Relaxed point defects in Ag3SbO4 (P4122)

Each is one defect in a periodic cell, named by the atoms that it adds and removes. Nearby atoms may have rearranged, and its site needn't be the most stable one. Unless it was free, the lattice is the bulk crystal's, which may come from another functional.

One O vacancy (Ag24O31Sb8), relaxed in HSE06:
63
Lattice="-7.1858 -7.1858 0 0 -14.3716 0 0 7.1858 8.7575" pbc="T T T"
Ag -0.005 -13.092 0.034
Sb -3.592 -12.401 0.116
O -5.021 -6.569 0.126
O -5.011 -13.733 0.226
O -2.22 -10.922 0.221
O -2.247 -3.702 0.186
O -0.684 -9.299 1.96
O -3.458 -5.036 2.002
O -0.777 -2.115 2.032
Ag -5.76 -17.84 2.128
O -3.358 -12.231 2.091
Ag -5.256 -7.332 2.108
Ag -1.228 -7.094 2.074
Ag -5.311 -14.429 2.228
Sb -1.959 -10.763 2.235
Ag -5.79 -10.454 2.203
Sb -2.055 -3.596 2.187
O -0.602 -4.908 2.262
O -0.523 -12.067 2.425
O -3.484 -9.442 2.401
O -3.603 -2.29 2.405
Ag -1.308 0.119 2.353
O -2.088 -10.545 4.232
O -5.055 -7.914 4.178
O -2.206 -3.455 4.203
O -5.131 -15.155 4.256
Ag -7.085 -12.433 4.268
Ag -3.897 -5.784 4.287
Ag -3.726 -12.977 4.379
Sb -3.581 -9.193 4.397
Ag -0.135 -8.438 4.431
Sb -3.632 -2.037 4.397
O -2.282 -7.734 4.543
Ag -0.105 -1.433 4.488
O -2.342 -0.605 4.512
O -4.911 -10.719 4.559
Ag -7.018 -5.344 4.552
O -4.982 -3.6 4.685
O -6.514 -12.214 6.34
O -3.725 -9.381 6.386
O -3.74 -2.17 6.429
Ag -1.477 0.394 6.393
Ag -5.817 -6.987 6.495
Ag -1.41 -3.866 6.548
Ag -1.375 3.255 6.461
Ag -5.757 -14.434 6.611
Sb -5.169 -10.793 6.553
Ag -1.97 -7.137 6.574
O -3.704 -12.187 6.749
O -6.536 -9.4 6.682
Sb -5.096 -3.558 6.673
O -6.64 -2.399 6.744
O -3.77 -5.035 6.841
O -5.011 -10.939 8.55
Ag -7.171 -5.481 8.461
O -2.186 -6.555 8.631
O -2.213 0.645 8.585
Ag -3.598 -8.647 8.743
O -5.008 -3.75 8.658
Ag -0.03 -1.948 8.679
Ag -3.127 -1.436 8.707
Ag -0.142 5.26 8.733
Sb -3.614 1.979 8.754
